Relaxed structures from a DFT study of CO adsorbed on Rh(111) precovered with 4.0 I per nm²

They can include metastable forms and reference structures, such as a clean host or a free molecule. Learned potentials proposed many of the starting structures, and made any amorphous part.

A slab (CI4ORh64), relaxed in rev-vdW-DF2 with the first 32 atoms held:
70
Lattice="10.7803 0 0 -5.3901 9.336 0 0 0 22.5" pbc="T T F"
Rh 0 1.556 6
Rh 2.695 1.556 6
Rh 5.39 1.556 6
Rh 8.085 1.556 6
Rh -1.347 3.89 6
Rh 1.347 3.89 6
Rh 4.043 3.89 6
Rh 6.738 3.89 6
Rh -2.695 6.224 6
Rh 0 6.224 6
Rh 2.695 6.224 6
Rh 5.39 6.224 6
Rh -4.043 8.558 6
Rh -1.348 8.558 6
Rh 1.348 8.558 6
Rh 4.043 8.558 6
Rh 1.347 0.778 8.2
Rh 4.043 0.778 8.2
Rh 6.738 0.778 8.2
Rh 9.433 0.778 8.2
Rh 0 3.112 8.2
Rh 2.695 3.112 8.2
Rh 5.39 3.112 8.2
Rh 8.085 3.112 8.2
Rh -1.347 5.446 8.2
Rh 1.347 5.446 8.2
Rh 4.043 5.446 8.2
Rh 6.738 5.446 8.2
Rh -2.695 7.78 8.2
Rh 0 7.78 8.2
Rh 2.695 7.78 8.2
Rh 5.39 7.78 8.2
Rh 5.386 0.007 10.362
Rh 8.083 0.008 10.385
Rh 10.776 0 10.358
Rh -1.345 2.335 10.371
Rh 1.349 2.335 10.401
Rh 4.043 2.334 10.36
Rh 6.734 2.338 10.383
Rh -0.007 4.666 10.382
Rh 2.693 4.674 10.358
Rh 5.398 4.667 10.387
Rh 8.08 4.67 10.364
Rh -4.036 7.004 10.356
Rh -1.344 7.005 10.386
Rh 1.345 7.005 10.359
Rh 4.032 6.998 10.377
Rh -2.7 9.335 10.376
Rh 5.404 1.548 12.533
Rh 8.07 1.532 12.548
Rh -1.338 3.905 12.544
Rh -2.691 6.252 12.511
Rh 2.687 6.262 12.538
Rh 1.349 8.567 12.522
Rh 0.011 1.555 12.569
Rh 2.679 1.59 12.555
Rh 1.341 3.867 12.559
Rh 4.014 3.899 12.586
Rh -0.046 6.246 12.558
Rh 5.383 6.25 12.579
Rh -4.041 8.532 12.562
Rh -1.351 8.524 12.56
Rh 4.01 8.554 12.559
Rh 6.708 3.923 12.677
C 5.236 4.763 13.974
I 4.087 0.785 14.712
I 8.216 3.064 14.748
I 1.338 5.484 14.708
I 5.384 9.226 14.739
O 5.152 4.803 15.166

A slab (CI4ORh64), relaxed in rev-vdW-DF2 with the first 32 atoms held:
70
Lattice="10.7803 0 0 -5.3901 9.336 0 0 0 22.5" pbc="T T F"
Rh 0 1.556 6
Rh 2.695 1.556 6
Rh 5.39 1.556 6
Rh 8.085 1.556 6
Rh -1.347 3.89 6
Rh 1.347 3.89 6
Rh 4.043 3.89 6
Rh 6.738 3.89 6
Rh -2.695 6.224 6
Rh 0 6.224 6
Rh 2.695 6.224 6
Rh 5.39 6.224 6
Rh -4.043 8.558 6
Rh -1.348 8.558 6
Rh 1.348 8.558 6
Rh 4.043 8.558 6
Rh 1.347 0.778 8.2
Rh 4.043 0.778 8.2
Rh 6.738 0.778 8.2
Rh 9.433 0.778 8.2
Rh 0 3.112 8.2
Rh 2.695 3.112 8.2
Rh 5.39 3.112 8.2
Rh 8.085 3.112 8.2
Rh -1.347 5.446 8.2
Rh 1.347 5.446 8.2
Rh 4.043 5.446 8.2
Rh 6.738 5.446 8.2
Rh -2.695 7.78 8.2
Rh 0 7.78 8.2
Rh 2.695 7.78 8.2
Rh 5.39 7.78 8.2
Rh 5.391 0.002 10.36
Rh 8.086 0.009 10.386
Rh 10.771 0.005 10.359
Rh 1.343 2.333 10.401
Rh 4.04 2.336 10.361
Rh 6.735 2.336 10.384
Rh 9.425 2.329 10.386
Rh -0.005 4.665 10.365
Rh 2.686 4.673 10.363
Rh 5.387 4.669 10.361
Rh 8.084 4.666 10.36
Rh -4.043 7.008 10.372
Rh -1.348 7.002 10.403
Rh 1.348 7.008 10.365
Rh 4.041 7.006 10.402
Rh -2.701 9.333 10.372
Rh 2.68 1.584 12.545
Rh 5.4 1.574 12.536
Rh -1.346 3.89 12.522
Rh 4.031 3.897 12.52
Rh 6.727 3.873 12.536
Rh 5.358 6.223 12.545
Rh 1.348 8.557 12.522
Rh -0.007 1.577 12.569
Rh 1.339 3.865 12.556
Rh -2.668 6.234 12.557
Rh -0.033 6.243 12.558
Rh 2.712 6.243 12.556
Rh -1.343 8.53 12.557
Rh -4.041 8.557 12.551
Rh 4.021 8.553 12.569
Rh 8.065 1.568 12.723
C 7.846 1.694 14.527
I 4.065 0.803 14.717
I 6.727 5.413 14.717
I 1.338 5.452 14.717
I -5.356 9.316 14.745
O 7.703 1.776 15.677

A slab (CI4ORh64), relaxed in rev-vdW-DF2 with the first 32 atoms held:
70
Lattice="10.7803 0 0 -5.3901 9.336 0 0 0 22.5" pbc="T T F"
Rh 0 1.556 6
Rh 2.695 1.556 6
Rh 5.39 1.556 6
Rh 8.085 1.556 6
Rh -1.347 3.89 6
Rh 1.347 3.89 6
Rh 4.043 3.89 6
Rh 6.738 3.89 6
Rh -2.695 6.224 6
Rh 0 6.224 6
Rh 2.695 6.224 6
Rh 5.39 6.224 6
Rh -4.043 8.558 6
Rh -1.348 8.558 6
Rh 1.348 8.558 6
Rh 4.043 8.558 6
Rh 1.347 0.778 8.2
Rh 4.043 0.778 8.2
Rh 6.738 0.778 8.2
Rh 9.433 0.778 8.2
Rh 0 3.112 8.2
Rh 2.695 3.112 8.2
Rh 5.39 3.112 8.2
Rh 8.085 3.112 8.2
Rh -1.347 5.446 8.2
Rh 1.347 5.446 8.2
Rh 4.043 5.446 8.2
Rh 6.738 5.446 8.2
Rh -2.695 7.78 8.2
Rh 0 7.78 8.2
Rh 2.695 7.78 8.2
Rh 5.39 7.78 8.2
Rh 2.688 0.013 10.388
Rh 5.388 0.004 10.358
Rh 8.085 -0.001 10.373
Rh 10.772 0.007 10.356
Rh 1.344 2.334 10.363
Rh 4.041 2.328 10.38
Rh 6.731 2.334 10.363
Rh 9.426 2.336 10.386
Rh 0.003 4.667 10.377
Rh 2.689 4.675 10.375
Rh 5.379 4.668 10.383
Rh 8.082 4.669 10.36
Rh -4.033 6.997 10.376
Rh -1.353 7.003 10.36
Rh 1.343 7.006 10.403
Rh 4.041 7.004 10.361
Rh -0.037 1.556 12.515
Rh 5.384 1.578 12.536
Rh 1.323 3.898 12.547
Rh 4.07 3.896 12.545
Rh 6.725 3.895 12.522
Rh -2.73 6.21 12.538
Rh 8.114 1.576 12.558
Rh -1.351 3.849 12.555
Rh 0.021 6.237 12.561
Rh 2.685 6.24 12.569
Rh 5.406 6.205 12.567
Rh -1.342 8.541 12.589
Rh 1.325 8.535 12.556
Rh -4.066 8.55 12.579
Rh 4.061 8.577 12.557
Rh 2.672 1.524 12.665
C -2.704 9.173 13.971
I 6.704 0.832 14.712
I 2.665 3.267 14.741
I -1.385 5.431 14.708
I 4.142 7.062 14.741
O -2.699 9.091 15.164

A slab (CI4ORh64), relaxed in rev-vdW-DF2 with the first 32 atoms held:
70
Lattice="10.7803 0 0 -5.3901 9.336 0 0 0 22.5" pbc="T T F"
Rh 0 1.556 6
Rh 2.695 1.556 6
Rh 5.39 1.556 6
Rh 8.085 1.556 6
Rh -1.347 3.89 6
Rh 1.347 3.89 6
Rh 4.043 3.89 6
Rh 6.738 3.89 6
Rh -2.695 6.224 6
Rh 0 6.224 6
Rh 2.695 6.224 6
Rh 5.39 6.224 6
Rh -4.043 8.558 6
Rh -1.348 8.558 6
Rh 1.348 8.558 6
Rh 4.043 8.558 6
Rh 1.347 0.778 8.2
Rh 4.043 0.778 8.2
Rh 6.738 0.778 8.2
Rh 9.433 0.778 8.2
Rh 0 3.112 8.2
Rh 2.695 3.112 8.2
Rh 5.39 3.112 8.2
Rh 8.085 3.112 8.2
Rh -1.347 5.446 8.2
Rh 1.347 5.446 8.2
Rh 4.043 5.446 8.2
Rh 6.738 5.446 8.2
Rh -2.695 7.78 8.2
Rh 0 7.78 8.2
Rh 2.695 7.78 8.2
Rh 5.39 7.78 8.2
Rh 5.382 0.001 10.361
Rh 10.779 -0.001 10.37
Rh 1.35 2.333 10.377
Rh 4.049 2.34 10.375
Rh 6.73 2.334 10.392
Rh 9.425 2.337 10.359
Rh -2.694 4.677 10.351
Rh -0.003 4.672 10.362
Rh 2.685 4.678 10.35
Rh 5.383 4.674 10.371
Rh -1.342 6.994 10.391
Rh 1.345 7.007 10.377
Rh 4.039 7.003 10.403
Rh 6.734 6.999 10.361
Rh -2.697 9.329 10.373
Rh 2.687 9.332 10.375
Rh 0.031 1.576 12.546
Rh 2.661 1.555 12.513
Rh 8.081 1.58 12.545
Rh 1.36 3.84 12.538
Rh -1.381 3.896 12.515
Rh -1.367 8.565 12.54
Rh 4.03 3.886 12.6
Rh 6.746 3.885 12.587
Rh -2.687 6.198 12.564
Rh -0.03 6.207 12.553
Rh 2.72 6.228 12.555
Rh 5.369 6.239 12.563
Rh 4.026 8.54 12.554
Rh -4.031 8.57 12.565
Rh 1.344 8.563 12.557
Rh 5.373 1.574 12.68
C 5.393 3.317 14.007
I 9.441 0.864 14.714
I 1.366 5.348 14.706
I -4.01 6.977 14.734
I -0.06 9.176 14.766
O 5.39 3.385 15.197
